Relaxed structures from a DFT study of an N vacancy near the interface of Si3N4 on the polar faces of GaN

They can include metastable forms and reference structures, such as a clean host or a free molecule. Learned potentials proposed many of the starting structures, and made any amorphous part.

A periodic cell (Ga75H21N145Si50, charge -1), relaxed in r2SCAN:
291
Lattice="11.4786 0 0 -0.4415 11.4701 0 -0.2932 -0.2245 23.9293" pbc="T T T"
H 7.33 10.312 0.03
N 10.185 1.233 0.461
N 0.07 6.643 0.531
N 9.22 4.415 0.7
N 7.023 1.974 0.797
N 3.862 2.717 0.843
N 0.778 3.587 0.849
N 6.169 4.979 0.764
N 3.117 5.758 0.785
N 2.209 8.9 0.771
N 10.564 9.631 0.808
N 4.331 11.11 0.781
N 1.701 0.452 0.851
N 5.306 8.087 0.881
N 8.357 7.362 0.951
N 7.457 10.413 1.024
Ga 8.766 2.509 1.274
Ga 1.863 7.051 1.268
Ga 0.424 1.701 1.389
Ga 5.717 3.174 1.418
Ga 4.788 6.266 1.398
Ga 10.194 7.833 1.407
Ga 0.866 10.194 1.391
Ga 9.272 10.973 1.358
Ga 6.562 0.281 1.452
Ga 3.391 0.91 1.468
Ga 2.607 4.102 1.462
Ga 10.988 4.913 1.462
Ga 7.878 5.567 1.473
Ga 3.954 9.348 1.479
Ga 7.038 8.618 1.564
N 1.837 7.143 3.201
N 8.825 2.513 3.281
N 9.258 10.928 3.331
N 6.565 0.206 3.403
N 3.486 0.957 3.414
N 0.371 1.776 3.363
N 5.668 3.261 3.373
N 2.58 4.018 3.401
N 11.007 4.904 3.386
N 7.9 5.548 3.384
N 4.865 6.323 3.359
N 10.178 7.814 3.362
N 3.964 9.392 3.391
N 0.829 10.139 3.361
N 7.044 8.614 3.463
Ga 3.07 5.826 3.946
Ga 1.686 0.466 4.002
Ga 10.111 1.237 4.016
Ga 7.033 2.005 3.973
Ga 3.903 2.749 4.033
Ga 0.801 3.563 4.041
Ga 9.248 4.286 4.004
Ga 6.128 5.032 4.023
Ga 8.395 7.327 4.032
Ga 5.262 8.09 4.048
Ga 2.171 8.89 3.981
Ga 10.562 9.609 4.025
Ga 7.481 10.427 4.02
Ga 0.173 6.676 4.134
Ga 4.37 11.175 4.059
N 6.984 1.976 5.94
N 9.15 4.229 5.939
N 3.045 5.802 5.909
N 2.152 8.926 5.93
N 1.648 0.477 5.972
N 10.088 1.185 5.976
N 3.862 2.747 5.982
N 0.72 3.627 5.997
N 6.085 5.02 5.962
N 8.277 7.321 5.957
N 5.218 8.101 5.981
N 10.523 9.5 5.983
N 7.454 10.408 5.97
N 4.339 11.17 6.001
Ga 1.607 7.076 6.331
Ga 6.555 0.201 6.605
Ga 3.421 0.963 6.617
Ga 0.35 1.79 6.632
Ga 8.748 2.462 6.595
Ga 5.643 3.236 6.59
Ga 2.531 4.052 6.591
Ga 7.848 5.53 6.567
Ga 4.769 6.307 6.59
Ga 6.993 8.619 6.578
Ga 3.89 9.374 6.602
Ga 0.784 10.132 6.609
Ga 9.236 10.84 6.62
Ga 10.817 4.997 6.682
Ga 10.092 7.593 6.677
N 1.645 7.071 8.398
N 5.643 3.227 8.546
N 7.847 5.553 8.514
N 4.757 6.287 8.54
N 6.972 8.619 8.527
N 3.867 9.346 8.545
N 6.526 0.181 8.569
N 3.426 0.961 8.577
N 0.371 1.719 8.607
N 8.732 2.481 8.552
N 2.551 4.012 8.555
N 10.959 4.749 8.643
N 10.068 7.91 8.631
N 0.793 10.145 8.587
N 9.197 10.903 8.581
Ga 2.957 5.814 9.14
Ga -0.085 6.587 9.134
Ga 8.3 7.342 9.142
Ga 5.209 8.077 9.133
Ga 10.068 1.22 9.197
Ga 6.968 1.967 9.19
Ga 3.87 2.749 9.207
Ga 9.165 4.283 9.156
Ga 6.093 5.012 9.155
Ga 2.093 8.822 9.16
Ga 7.428 10.386 9.188
Ga 4.292 11.13 9.17
Ga 1.687 0.431 9.275
Ga 0.813 3.499 9.257
Ga 10.525 9.672 9.288
N 10.044 1.237 11.144
N 9.158 4.331 11.082
N 6.109 4.978 11.11
N 2.973 5.802 11.112
N -0.075 6.628 11.066
N 8.312 7.362 11.059
N 5.225 8.041 11.073
N 2.118 8.815 11.146
N 4.255 11.085 11.111
N 6.969 1.95 11.163
N 3.873 2.751 11.169
N 7.412 10.386 11.162
N 1.701 0.42 11.27
N 0.811 3.512 11.265
N 10.537 9.739 11.333
Ga 10.937 4.858 11.64
Ga 6.455 0.142 11.711
Ga 8.75 2.551 11.709
Ga 7.835 5.613 11.732
Ga 4.762 6.247 11.688
Ga 10.071 7.889 11.723
Ga 6.975 8.581 11.706
Ga 3.9 9.269 11.725
Ga 5.644 3.21 11.768
Ga 1.653 7.044 11.81
Ga 3.473 0.96 11.856
Ga 0.332 1.699 11.863
Ga 2.583 4.053 11.913
Ga 9.112 10.992 11.868
Ga 0.911 10.091 11.992
H 3.787 1.124 13.443
H 0.18 1.496 13.402
N 6.088 -0.023 13.546
N 8.928 2.94 13.563
N 10.775 5.193 13.585
N 4.99 6.099 13.592
N 9.98 7.809 13.629
N 6.968 8.278 13.599
N 8.058 5.766 13.651
N 1.39 7.118 13.74
N 4.042 8.67 13.736
N 2.941 4.267 13.793
N 9.011 -0.015 13.942
N 5.566 3.127 13.861
H -0.031 4.528 13.993
N 1.559 9.805 13.957
H 6.539 3.373 14.079
Si 9.135 4.564 14.085
Si 8.386 7.411 14.15
H 4.247 9.613 14.105
Si 5.479 7.603 14.189
Si 4.547 4.642 14.346
Si -0.233 6.828 14.259
H 0.435 2.651 14.447
Si 2.373 8.326 14.477
H 9.31 10.954 14.485
Si 5.571 1.313 14.561
Si 6.944 11.162 14.617
Si 8.818 1.701 14.718
N 0.543 3.387 15.151
Si 0.887 10.588 15.249
N 7.234 1.36 15.276
Si 2.166 3.896 15.26
N 1.512 0.795 15.507
N 10.662 10.635 15.681
N 3.358 2.727 15.846
N 9.196 4.321 15.755
N 4.642 0.443 15.905
N 10.084 1.826 15.917
N 5.684 7.637 15.903
N 8.461 7.852 15.859
N 6.579 10.162 15.929
N -0.394 6.782 16.014
N 4.703 4.821 16.08
Si 10.606 3.45 16.173
N 2.797 8.032 16.17
Si -0.112 0.796 16.281
Si 3.011 1.165 16.28
H 9.045 5.115 16.363
N 1.948 5.245 16.394
Si 7.029 8.577 16.441
Si 9.8 7.578 16.898
Si 4.368 7.916 16.899
N 1.284 10.02 16.895
Si 5.264 10.854 16.918
Si 4.533 3.33 16.974
H 6.413 2.044 17.052
Si 0.497 5.746 17.149
Si 3.444 5.383 17.198
Si -0.367 10.191 17.301
N 4.244 9.566 17.531
N 11.073 4.2 17.612
Si 2.506 9.158 17.601
N 5.691 2.349 17.712
H 6.813 6.036 17.841
N 2.587 1.344 17.93
N 10.3 8.909 17.942
N -0.146 0.308 18.006
N 9.398 6.428 18.091
N 4.062 6.686 18.1
N 6.854 0.111 18.171
N 3.495 3.992 18.194
N 7.084 8.758 18.154
H 2.035 0.606 18.342
N 0.608 6.741 18.585
H 8.751 2.129 18.656
Si 7.929 5.981 18.799
Si 2.673 2.722 18.938
Si 7.373 10.352 18.881
Si 5.915 1.268 19.148
N 9.649 2.197 19.129
Si 10.067 3.878 19.053
N 8.361 4.416 19.335
N 2.109 8.843 19.337
Si 10.368 0.677 19.429
Si 10.57 6.505 19.374
N 8.981 10.665 19.509
Si 10.112 9.289 19.647
Si 6.506 8.117 19.723
Si 4.282 6.266 19.824
N 4.979 -0.072 19.949
Si 1.609 7.26 19.941
N 1.302 3.02 19.969
N 3.82 2.295 20.118
N 10.933 4.97 20.074
N 5.436 4.893 20.162
N 2.569 5.851 20.27
N 7.503 6.853 20.251
N 9.902 7.764 20.32
N 4.898 7.915 20.273
N 6.645 9.747 20.32
N 6.408 2.464 20.364
Si 7.13 4.024 20.443
N 2.146 0.316 20.514
Si 1.127 4.646 20.617
N -0.023 9.885 20.596
Si 1.724 10.06 20.586
Si 3.781 0.735 20.798
Si 4.905 3.361 20.756
Si 4.785 9.732 20.807
N 10.996 0.928 21.145
Si 1.136 1.595 21.067
H -0.383 10.698 21.114
Si 8.7 7.364 21.477
H 0.171 8.227 21.517
N 0.71 7.362 21.555
N 3.145 9.876 21.678
Si 7.267 10.091 21.921
N 8.376 0.278 22.164
N 7.384 4.287 22.178
N 0.777 4.827 22.321
N 8.211 8.741 22.321
N 4.537 3.63 22.414
N 9.555 6.022 22.364
N 5.537 10.145 22.403
H 7.582 0.811 22.542
N 4.087 0.94 22.471
Si 9.818 1.252 22.524
N 1.687 2.304 22.545
N 10.136 3.027 22.53
H 5.52 6.109 22.56
Si -0.156 6.238 22.654
Si 8.988 4.391 22.853
Si 5.809 4.713 22.95
Si 4.067 10.834 22.966
Si 3.444 2.407 23.055
Si 0.392 3.355 23.059
H 1.98 8.737 23.682
H 10.183 9.375 23.718
H 5.057 7.923 23.791
H 8.032 7.291 23.869

A periodic cell (Ga75H21N145Si50, net moment 1 μB), relaxed in r2SCAN:
291
Lattice="11.4786 0 0 -0.4415 11.4701 0 -0.2932 -0.2245 23.9293" pbc="T T T"
H 7.284 10.31 0.027
N 10.172 1.234 0.454
N 0.052 6.637 0.539
N 9.204 4.412 0.697
N 7.009 1.972 0.8
N 3.85 2.717 0.842
N 0.768 3.579 0.847
N 6.15 4.981 0.764
N 3.087 5.769 0.833
N 2.188 8.88 0.802
N 10.551 9.633 0.798
N 4.317 11.102 0.782
N 1.692 0.445 0.85
N 8.333 7.36 0.943
N 5.286 8.084 0.887
N 7.437 10.41 1.019
Ga 8.753 2.505 1.259
Ga 1.823 7.042 1.307
Ga 9.251 10.975 1.334
Ga 6.545 0.279 1.448
Ga 0.412 1.692 1.372
Ga 5.704 3.174 1.41
Ga 10.97 4.9 1.441
Ga 4.773 6.265 1.402
Ga 10.167 7.835 1.374
Ga 0.853 10.191 1.385
Ga 3.383 0.907 1.459
Ga 2.594 4.092 1.462
Ga 7.861 5.564 1.463
Ga 3.938 9.346 1.482
Ga 7.019 8.618 1.559
N 8.812 2.511 3.276
N 1.769 7.119 3.277
N 10.146 7.828 3.343
N 9.24 10.932 3.314
N 6.549 0.201 3.402
N 3.48 0.952 3.409
N 0.362 1.762 3.352
N 5.66 3.261 3.37
N 2.574 4.01 3.405
N 10.99 4.878 3.374
N 7.886 5.548 3.381
N 4.84 6.32 3.371
N 3.937 9.378 3.4
N 0.821 10.133 3.36
N 7.025 8.612 3.463
Ga 1.684 0.461 3.99
Ga 10.101 1.237 4.002
Ga 7.023 2.001 3.962
Ga 3.903 2.74 4.028
Ga 0.803 3.537 4.018
Ga 9.227 4.277 3.989
Ga 6.113 5.029 4.018
Ga 3.05 5.813 3.955
Ga 8.372 7.328 4.018
Ga 5.246 8.087 4.049
Ga 2.148 8.882 3.995
Ga 10.547 9.631 3.996
Ga 7.468 10.427 4.01
Ga 0.067 6.647 4.076
Ga 4.357 11.167 4.054
N 6.995 1.982 5.933
N 9.183 4.256 5.934
N 3.017 5.804 5.923
N 2.133 8.897 5.946
N 1.664 0.47 5.964
N 10.09 1.199 5.965
N 3.878 2.745 5.978
N 0.756 3.581 5.976
N 6.094 5.026 5.96
N 8.322 7.325 5.954
N 5.224 8.095 5.984
N 10.528 9.56 5.958
N 7.454 10.408 5.962
N 4.337 11.161 5.998
Ga 1.66 7.084 6.469
Ga 6.555 0.203 6.601
Ga 3.432 0.963 6.62
Ga 0.36 1.76 6.631
Ga 8.753 2.471 6.592
Ga 5.656 3.238 6.591
Ga 2.552 4.034 6.598
Ga 10.896 4.881 6.644
Ga 7.861 5.538 6.568
Ga 4.772 6.303 6.595
Ga 10.1 7.743 6.638
Ga 7 8.621 6.577
Ga 3.894 9.37 6.607
Ga 0.794 10.147 6.616
Ga 9.223 10.872 6.618
N 8.744 2.487 8.543
N 5.653 3.23 8.543
N 7.86 5.556 8.506
N 4.768 6.286 8.54
N 1.671 7.076 8.453
N 6.984 8.62 8.521
N 3.876 9.348 8.545
N 6.535 0.185 8.563
N 3.434 0.961 8.575
N 0.378 1.723 8.601
N 2.561 4.012 8.555
N 10.974 4.77 8.594
N 10.09 7.901 8.585
N 0.803 10.146 8.586
N 9.205 10.902 8.575
Ga 9.177 4.289 9.146
Ga -0.073 6.59 9.145
Ga 8.313 7.343 9.132
Ga 5.22 8.077 9.138
Ga 10.075 1.221 9.2
Ga 6.978 1.97 9.191
Ga 3.883 2.746 9.215
Ga 6.106 5.011 9.158
Ga 2.983 5.802 9.17
Ga 2.111 8.842 9.191
Ga 7.434 10.39 9.191
Ga 4.303 11.133 9.175
Ga 1.696 0.436 9.281
Ga 0.825 3.502 9.256
Ga 10.536 9.677 9.291
N 8.329 7.368 11.044
N 10.052 1.237 11.14
N 9.178 4.334 11.066
N 6.124 4.979 11.109
N 2.986 5.801 11.124
N -0.068 6.629 11.063
N 5.235 8.041 11.073
N 4.264 11.086 11.111
N 6.98 1.954 11.159
N 3.882 2.751 11.17
N 2.13 8.82 11.158
N 7.419 10.388 11.159
N 1.706 0.421 11.264
N 0.818 3.517 11.252
N 10.544 9.738 11.323
Ga 6.463 0.148 11.716
Ga 8.76 2.556 11.706
Ga 10.947 4.86 11.654
Ga 7.851 5.616 11.727
Ga 4.778 6.247 11.698
Ga 10.08 7.891 11.732
Ga 6.986 8.582 11.706
Ga 3.915 9.273 11.739
Ga 5.654 3.211 11.775
Ga 1.664 7.045 11.817
Ga 3.477 0.958 11.864
Ga 0.34 1.701 11.861
Ga 2.593 4.05 11.921
Ga 9.117 10.994 11.873
Ga 0.92 10.095 12.004
H 3.749 1.111 13.443
H 0.196 1.501 13.397
N 6.096 -0.012 13.549
N 8.937 2.943 13.557
N 10.784 5.194 13.588
N 8.069 5.769 13.642
N 5.001 6.098 13.596
N 9.989 7.813 13.63
N 6.976 8.277 13.595
N 1.396 7.119 13.74
N 4.05 8.674 13.737
N 2.946 4.269 13.796
N 9.02 -0.015 13.936
N 5.573 3.126 13.864
H -0.023 4.529 14.003
N 1.561 9.807 13.956
H 6.546 3.375 14.083
Si 9.142 4.566 14.086
H 4.254 9.614 14.114
Si 8.393 7.413 14.152
Si 5.487 7.604 14.193
Si -0.225 6.83 14.265
Si 4.552 4.643 14.353
H 0.443 2.651 14.453
Si 2.378 8.328 14.481
H 9.318 10.956 14.484
Si 5.593 1.32 14.577
Si 6.954 11.163 14.618
Si 8.83 1.705 14.716
N 0.547 3.392 15.151
N 7.25 1.363 15.281
Si 2.171 3.898 15.265
Si 0.89 10.59 15.251
N 1.517 0.797 15.506
N 10.666 10.636 15.679
N 3.363 2.73 15.847
N 9.2 4.321 15.754
N 4.651 0.449 15.905
N 10.092 1.828 15.913
N 5.689 7.64 15.904
N 8.465 7.852 15.859
N 6.585 10.164 15.928
N -0.39 6.783 16.016
N 4.707 4.824 16.085
Si 10.611 3.452 16.176
N 2.801 8.034 16.169
Si -0.106 0.796 16.283
Si 3.016 1.168 16.28
H 9.043 5.111 16.365
N 1.952 5.248 16.396
Si 7.034 8.578 16.443
Si 9.802 7.578 16.9
Si 4.372 7.918 16.901
N 1.286 10.019 16.894
Si 5.269 10.855 16.92
Si 4.536 3.332 16.979
H 6.421 2.051 17.063
Si 3.446 5.385 17.201
Si 0.5 5.746 17.153
Si -0.365 10.189 17.3
N 4.246 9.568 17.531
N 11.075 4.202 17.615
Si 2.509 9.16 17.603
N 5.694 2.352 17.719
H 6.812 6.035 17.842
N 2.591 1.344 17.929
N 10.301 8.908 17.943
N -0.144 0.308 18.006
N 9.398 6.427 18.092
N 4.064 6.689 18.102
N 6.855 0.111 18.173
N 3.496 3.994 18.198
N 7.085 8.759 18.156
H 2.044 0.604 18.343
N 0.607 6.741 18.589
H 8.749 2.13 18.653
Si 7.928 5.982 18.799
Si 2.672 2.723 18.938
Si 7.374 10.352 18.883
N 9.647 2.197 19.126
Si 10.066 3.878 19.055
Si 5.916 1.267 19.152
N 8.36 4.417 19.339
N 2.109 8.844 19.338
Si 10.366 0.676 19.425
Si 10.569 6.505 19.375
N 8.981 10.664 19.509
Si 10.113 9.289 19.648
Si 6.505 8.117 19.723
Si 4.28 6.268 19.826
Si 1.609 7.261 19.942
N 4.98 -0.073 19.953
N 1.3 3.02 19.97
N 3.816 2.294 20.122
N 10.932 4.97 20.079
N 5.434 4.894 20.169
N 2.568 5.852 20.274
N 7.502 6.853 20.252
N 9.902 7.763 20.322
N 4.897 7.915 20.275
N 6.644 9.746 20.321
N 6.405 2.464 20.37
Si 7.124 4.026 20.442
N 2.145 0.315 20.514
Si 1.128 4.647 20.616
N -0.025 9.883 20.6
Si 1.721 10.059 20.587
Si 3.779 0.735 20.798
Si 4.901 3.361 20.757
Si 4.784 9.73 20.807
N 10.993 0.93 21.142
Si 1.133 1.594 21.062
H -0.385 10.696 21.117
Si 8.697 7.366 21.475
H 0.17 8.229 21.522
N 0.709 7.364 21.562
N 3.142 9.873 21.681
Si 7.265 10.089 21.921
N 8.371 0.279 22.158
N 7.375 4.291 22.18
N 0.777 4.827 22.325
N 8.21 8.74 22.327
N 4.527 3.632 22.416
N 9.551 6.023 22.368
N 5.535 10.142 22.408
H 7.572 0.817 22.516
N 4.083 0.938 22.474
Si 9.811 1.254 22.509
N 1.68 2.3 22.546
N 10.128 3.029 22.529
H 5.509 6.115 22.564
Si -0.159 6.236 22.649
Si 8.98 4.392 22.846
Si 5.799 4.718 22.944
Si 4.06 10.829 22.962
Si 3.436 2.405 23.05
Si 0.385 3.353 23.052
H 1.957 8.686 23.709
H 10.174 9.382 23.707
H 5.036 7.918 23.796
H 7.999 7.292 23.861

A periodic cell (Ga75H21N145Si50, charge +1), relaxed in r2SCAN:
291
Lattice="11.4786 0 0 -0.4415 11.4701 0 -0.2932 -0.2245 23.9293" pbc="T T T"
H 7.238 10.305 0.024
N 10.158 1.231 0.447
N 0.029 6.628 0.553
N 9.184 4.405 0.694
N 1.683 0.434 0.847
N 6.991 1.967 0.804
N 3.836 2.715 0.84
N 0.757 3.569 0.844
N 6.127 4.983 0.764
N 2.163 8.854 0.84
N 10.535 9.632 0.791
N 4.3 11.091 0.783
N 3.05 5.78 0.896
N 8.306 7.356 0.937
N 5.263 8.079 0.893
N 7.414 10.405 1.013
Ga 8.738 2.497 1.243
Ga 10.136 7.835 1.345
Ga 9.228 10.974 1.31
Ga 6.524 0.274 1.442
Ga 3.373 0.902 1.449
Ga 0.398 1.679 1.354
Ga 5.688 3.173 1.402
Ga 10.949 4.88 1.419
Ga 4.755 6.264 1.41
Ga 1.772 7.03 1.363
Ga 0.838 10.185 1.38
Ga 2.579 4.079 1.462
Ga 7.841 5.559 1.454
Ga 3.916 9.34 1.488
Ga 6.996 8.617 1.554
N 0.352 1.743 3.337
N 8.796 2.503 3.27
N 10.107 7.841 3.332
N 9.219 10.935 3.296
N 6.531 0.195 3.4
N 3.472 0.946 3.403
N 5.651 3.259 3.367
N 2.568 3.998 3.409
N 10.967 4.84 3.361
N 7.871 5.547 3.379
N 4.812 6.317 3.386
N 1.68 7.086 3.381
N 3.906 9.361 3.412
N 0.812 10.124 3.36
N 7.001 8.611 3.463
Ga 1.681 0.453 3.979
Ga 10.089 1.235 3.986
Ga 7.009 1.994 3.951
Ga 3.902 2.729 4.023
Ga 0.806 3.504 3.99
Ga 9.2 4.263 3.973
Ga 6.097 5.026 4.014
Ga 3.027 5.798 3.969
Ga -0.057 6.602 4.028
Ga 8.34 7.33 4.007
Ga 2.12 8.87 4.014
Ga 10.53 9.654 3.967
Ga 7.453 10.428 4
Ga 5.227 8.083 4.052
Ga 4.342 11.157 4.05
N 7.008 1.988 5.926
N 0.807 3.524 5.949
N 9.218 4.284 5.928
N 3.005 5.802 5.941
N 10.536 9.633 5.93
N 1.685 0.46 5.956
N 10.094 1.218 5.953
N 3.899 2.742 5.975
N 6.108 5.031 5.958
N 8.356 7.333 5.951
N 5.228 8.091 5.988
N 2.118 8.871 5.966
N 7.455 10.411 5.954
N 4.339 11.155 5.995
Ga 6.558 0.208 6.598
Ga 3.446 0.964 6.623
Ga 0.375 1.726 6.628
Ga 8.76 2.481 6.588
Ga 5.671 3.239 6.593
Ga 2.58 4.016 6.605
Ga 10.968 4.758 6.595
Ga 7.873 5.548 6.567
Ga 4.786 6.3 6.602
Ga 1.747 7.096 6.599
Ga 10.088 7.889 6.6
Ga 7.002 8.629 6.579
Ga 3.902 9.372 6.615
Ga 0.808 10.159 6.626
Ga 9.209 10.909 6.614
N 8.759 2.496 8.534
N 5.665 3.234 8.541
N 10.991 4.801 8.524
N 7.874 5.562 8.496
N 4.782 6.286 8.542
N 1.704 7.084 8.518
N 10.114 7.893 8.53
N 6.997 8.624 8.516
N 3.888 9.352 8.548
N 6.547 0.191 8.556
N 3.444 0.964 8.574
N 0.386 1.73 8.593
N 2.576 4.016 8.555
N 0.814 10.148 8.588
N 9.215 10.904 8.567
Ga 9.195 4.299 9.13
Ga 8.327 7.347 9.121
Ga 5.232 8.08 9.145
Ga 10.084 1.225 9.201
Ga 6.99 1.976 9.192
Ga 3.899 2.745 9.223
Ga 0.838 3.51 9.246
Ga 6.122 5.012 9.163
Ga 3.014 5.791 9.203
Ga -0.058 6.599 9.151
Ga 2.132 8.866 9.227
Ga 7.441 10.396 9.194
Ga 4.317 11.14 9.181
Ga 1.707 0.444 9.288
Ga 10.548 9.684 9.291
N 9.201 4.339 11.046
N 8.348 7.376 11.029
N 10.062 1.239 11.135
N 6.141 4.982 11.108
N 3.003 5.801 11.14
N -0.059 6.632 11.057
N 5.246 8.044 11.074
N 4.276 11.091 11.112
N 6.993 1.96 11.154
N 3.895 2.754 11.171
N 0.826 3.527 11.233
N 2.145 8.828 11.174
N 7.428 10.393 11.156
N 1.713 0.424 11.26
N 10.553 9.738 11.312
Ga 6.474 0.154 11.72
Ga 8.774 2.562 11.701
Ga 10.96 4.865 11.663
Ga 7.871 5.621 11.719
Ga 4.797 6.25 11.709
Ga 10.091 7.896 11.739
Ga 6.999 8.585 11.705
Ga 5.667 3.214 11.783
Ga 1.676 7.048 11.824
Ga 3.933 9.28 11.756
Ga 3.484 0.96 11.87
Ga 0.35 1.708 11.854
Ga 2.605 4.049 11.929
Ga 9.124 10.998 11.878
Ga 0.93 10.101 12.016
H 3.725 1.104 13.443
H 0.214 1.522 13.39
N 6.105 -0.004 13.55
N 8.949 2.948 13.548
N 10.796 5.196 13.587
N 8.084 5.772 13.63
N 5.013 6.098 13.601
N 9.999 7.817 13.63
N 6.985 8.277 13.59
N 1.403 7.122 13.739
N 4.06 8.678 13.741
N 2.952 4.271 13.799
N 9.031 -0.015 13.929
N 5.582 3.128 13.866
H -0.014 4.531 14.011
N 1.565 9.809 13.955
H 6.553 3.381 14.086
Si 9.151 4.569 14.085
H 4.264 9.615 14.126
Si 8.402 7.416 14.152
Si 5.497 7.606 14.197
Si -0.216 6.833 14.27
Si 4.558 4.644 14.359
H 0.449 2.655 14.456
Si 2.385 8.331 14.484
H 9.329 10.959 14.483
Si 5.612 1.325 14.588
Si 6.965 11.164 14.619
Si 8.842 1.709 14.711
N 0.552 3.397 15.152
N 7.266 1.365 15.282
Si 2.176 3.9 15.27
Si 0.895 10.592 15.252
N 1.522 0.8 15.504
N 10.67 10.638 15.677
N 3.37 2.732 15.848
N 9.204 4.322 15.75
N 4.661 0.453 15.904
N 10.101 1.831 15.908
N 5.695 7.642 15.906
N 8.47 7.851 15.857
N 6.592 10.165 15.927
N -0.386 6.783 16.017
N 4.712 4.826 16.089
Si 10.615 3.454 16.178
N 2.806 8.036 16.169
Si -0.1 0.798 16.283
Si 3.022 1.17 16.28
H 9.038 5.108 16.365
N 1.955 5.25 16.398
Si 7.04 8.58 16.446
Si 9.806 7.577 16.901
Si 4.377 7.92 16.903
N 1.289 10.019 16.893
Si 5.274 10.857 16.921
Si 4.54 3.334 16.984
H 6.43 2.058 17.073
Si 3.449 5.386 17.205
Si 0.503 5.745 17.157
Si -0.364 10.189 17.298
N 4.249 9.57 17.531
N 11.075 4.203 17.618
Si 2.512 9.162 17.604
N 5.698 2.354 17.725
H 6.81 6.037 17.844
N 2.595 1.344 17.929
N 10.303 8.908 17.943
N -0.143 0.308 18.005
N 9.398 6.427 18.092
N 4.065 6.691 18.104
N 6.856 0.111 18.176
N 3.498 3.994 18.201
N 7.087 8.758 18.157
H 2.049 0.602 18.341
N 0.607 6.74 18.593
H 8.744 2.132 18.655
Si 7.927 5.983 18.8
Si 2.671 2.723 18.938
Si 7.375 10.351 18.884
N 9.645 2.197 19.124
Si 10.064 3.878 19.057
Si 5.917 1.265 19.155
N 8.357 4.418 19.342
N 2.109 8.844 19.339
Si 10.363 0.676 19.419
Si 10.567 6.504 19.376
N 8.981 10.663 19.508
Si 10.113 9.288 19.647
Si 6.503 8.116 19.723
Si 4.278 6.27 19.828
Si 1.608 7.262 19.944
N 4.979 -0.074 19.957
N 1.298 3.02 19.969
N 3.81 2.294 20.127
N 10.929 4.97 20.083
N 5.43 4.895 20.175
N 2.566 5.853 20.278
N 7.5 6.853 20.254
N 9.901 7.763 20.324
N 4.895 7.916 20.277
N 6.642 9.745 20.323
N 6.4 2.465 20.376
Si 7.116 4.029 20.44
N 2.143 0.313 20.514
Si 1.127 4.648 20.615
N -0.027 9.881 20.603
Si 1.718 10.058 20.587
Si 3.776 0.734 20.798
Si 4.896 3.361 20.758
Si 4.782 9.727 20.807
N 10.988 0.931 21.139
Si 1.13 1.592 21.057
H -0.387 10.694 21.12
Si 8.694 7.368 21.474
H 0.166 8.23 21.527
N 0.707 7.365 21.571
N 3.138 9.869 21.683
Si 7.261 10.087 21.921
N 8.363 0.279 22.15
N 7.364 4.296 22.181
N 0.777 4.826 22.33
N 8.207 8.739 22.334
N 4.515 3.634 22.418
N 9.547 6.024 22.373
N 5.532 10.139 22.412
H 7.559 0.824 22.482
N 4.077 0.934 22.478
Si 9.803 1.255 22.493
N 1.671 2.295 22.546
N 10.119 3.03 22.528
H 5.493 6.122 22.568
Si -0.163 6.234 22.645
Si 8.969 4.394 22.839
Si 5.785 4.722 22.939
Si 3.426 2.402 23.044
Si 0.378 3.349 23.045
Si 4.05 10.821 22.958
H 1.925 8.62 23.746
H 10.164 9.384 23.699
H 5.01 7.912 23.802
H 7.965 7.294 23.854
